Relaxed surfaces of Pd3Sc (P63/mmc)

Miller indices refer to the conventional cell with roughly a = 5.6 Å, c = 4.6 Å. A slab's termination, or an adsorbate's site, needn't be the most stable one. Unless it was free, the lattice is the bulk crystal's, which may come from another functional.

A (0001) slab (18 Pd and 6 Sc atoms), relaxed in r2SCAN:
24
Lattice="5.6747 0 0 -2.8374 4.9145 0 0 0 26.2255" pbc="T T F"
Pd 1.428 0.825 7.446
Pd 4.246 0.825 7.446
Pd 2.837 3.265 7.446
Sc 0 3.276 7.604
Pd 0 1.623 9.71
Sc 2.837 1.638 9.668
Pd -1.432 4.103 9.71
Pd 1.432 4.103 9.71
Pd 1.415 0.817 11.977
Pd 4.26 0.817 11.977
Sc 0 3.276 11.985
Pd 2.837 3.281 11.977
Pd 0 1.634 14.249
Sc 2.837 1.638 14.241
Pd -1.422 4.098 14.249
Pd 1.422 4.098 14.249
Pd 1.405 0.811 16.516
Pd 4.269 0.811 16.516
Pd 2.837 3.292 16.516
Sc 0 3.276 16.557
Sc 2.837 1.638 18.622
Pd 0 1.649 18.78
Pd -1.409 4.09 18.78
Pd 1.409 4.09 18.78

A (10-10) slab (18 Pd and 6 Sc atoms), relaxed in r2SCAN:
24
Lattice="4.5302 0 0 0 5.6747 0 0 0 28.0127" pbc="T T F"
Pd 1.133 1.407 7.539
Pd 1.133 4.268 7.539
Pd 3.398 2.837 8.199
Sc 3.398 0 8.36
Sc 1.133 2.837 9.894
Pd 1.133 0 9.95
Pd 3.398 1.419 10.738
Pd 3.398 4.256 10.738
Pd 1.133 1.417 12.367
Pd 1.133 4.258 12.367
Pd 3.398 0 13.17
Sc 3.398 2.837 13.212
Sc 1.133 0 14.801
Pd 1.133 2.837 14.843
Pd 3.398 1.421 15.646
Pd 3.398 4.254 15.646
Pd 1.133 1.419 17.274
Pd 1.133 4.256 17.274
Sc 3.398 0 18.119
Pd 3.398 2.837 18.062
Sc 1.133 2.837 19.652
Pd 1.133 0 19.814
Pd 3.398 1.43 20.474
Pd 3.398 4.244 20.474

A (20-21) slab (30 Pd and 10 Sc atoms), relaxed in r2SCAN:
40
Lattice="5.6747 0 0 2.8374 10.3074 0 0 0 23.9129" pbc="T T F"
Pd 2.837 0.525 7.534
Pd 4.272 5.682 7.502
Pd 7.078 5.682 7.502
Sc 5.675 0.577 7.619
Pd 1.412 2.891 7.779
Pd 4.262 2.891 7.779
Pd 2.837 8.066 7.845
Sc 5.675 8.003 7.929
Pd 2.837 4.508 9.589
Sc 5.675 4.555 9.6
Pd 4.239 9.665 9.606
Pd 7.11 9.665 9.606
Sc 2.837 1.781 9.957
Pd 5.675 1.77 9.994
Pd 4.239 6.901 9.982
Pd 7.11 6.901 9.982
Pd 1.415 3.38 11.791
Pd 4.26 3.38 11.791
Pd 2.837 8.535 11.765
Sc 5.675 8.527 11.776
Pd 1.415 0.602 12.122
Pd 4.26 0.602 12.122
Sc 2.837 5.762 12.137
Pd 5.675 5.755 12.148
Pd 5.675 2.212 13.919
Pd 4.273 7.389 13.931
Pd 7.076 7.389 13.931
Sc 2.837 2.201 13.956
Pd 1.402 4.625 14.307
Pd 4.273 4.625 14.307
Sc 2.837 9.734 14.312
Pd 5.675 9.781 14.324
Sc 2.837 6.287 15.984
Pd 1.412 1.091 16.134
Pd 4.262 1.091 16.134
Pd 5.675 6.224 16.068
Sc 5.675 3.405 16.293
Pd 2.837 3.457 16.379
Pd 4.241 8.607 16.411
Pd 7.109 8.607 16.411

A (30-31) slab (42 Pd and 14 Sc atoms), relaxed in r2SCAN:
56
Lattice="5.6747 0 0 2.8374 14.4519 0 0 0 24.9275" pbc="T T F"
Pd 5.675 14.422 7.542
Pd 1.41 2.362 7.555
Pd 4.265 2.362 7.555
Sc 5.675 0.033 7.664
Pd 4.273 9.383 8.254
Pd 7.076 9.383 8.254
Sc 5.675 11.728 8.339
Pd 2.837 11.778 8.268
Pd 2.837 4.307 8.948
Pd 1.412 6.672 8.955
Pd 4.263 6.672 8.955
Sc 5.675 4.292 9.059
Sc 2.837 1.6 9.794
Pd 5.675 1.591 9.844
Pd 4.244 13.614 9.789
Pd 7.106 13.614 9.789
Pd 2.837 8.536 10.489
Sc 5.675 8.566 10.5
Pd 4.243 10.943 10.543
Pd 7.107 10.943 10.543
Sc 2.837 5.888 11.244
Pd 1.417 3.466 11.326
Pd 4.258 3.466 11.326
Pd 5.675 5.874 11.295
Pd 1.415 0.775 12.103
Pd 4.26 0.775 12.103
Pd 2.837 12.824 12.073
Sc 5.675 12.819 12.098
Pd 4.26 7.745 12.825
Pd 7.09 7.745 12.825
Sc 2.837 10.153 12.829
Pd 5.675 10.149 12.855
Pd 5.675 2.647 13.633
Pd 1.417 5.055 13.601
Pd 4.258 5.055 13.601
Sc 2.837 2.632 13.683
Pd 4.269 12.03 14.384
Pd 7.08 12.03 14.384
Sc 2.837 14.407 14.428
Pd 5.675 14.436 14.439
Sc 2.837 6.921 15.133
Pd 5.675 6.93 15.083
Pd 4.268 9.358 15.138
Pd 7.081 9.358 15.138
Sc 5.675 4.229 15.868
Pd 1.412 1.849 15.973
Pd 4.263 1.849 15.973
Pd 2.837 4.214 15.979
Sc 2.837 11.244 16.588
Pd 5.675 11.195 16.66
Pd 4.239 13.589 16.674
Pd 7.111 13.589 16.674
Sc 5.675 8.487 17.264
Pd 1.41 6.158 17.373
Pd 4.265 6.158 17.373
Pd 2.837 8.55 17.385
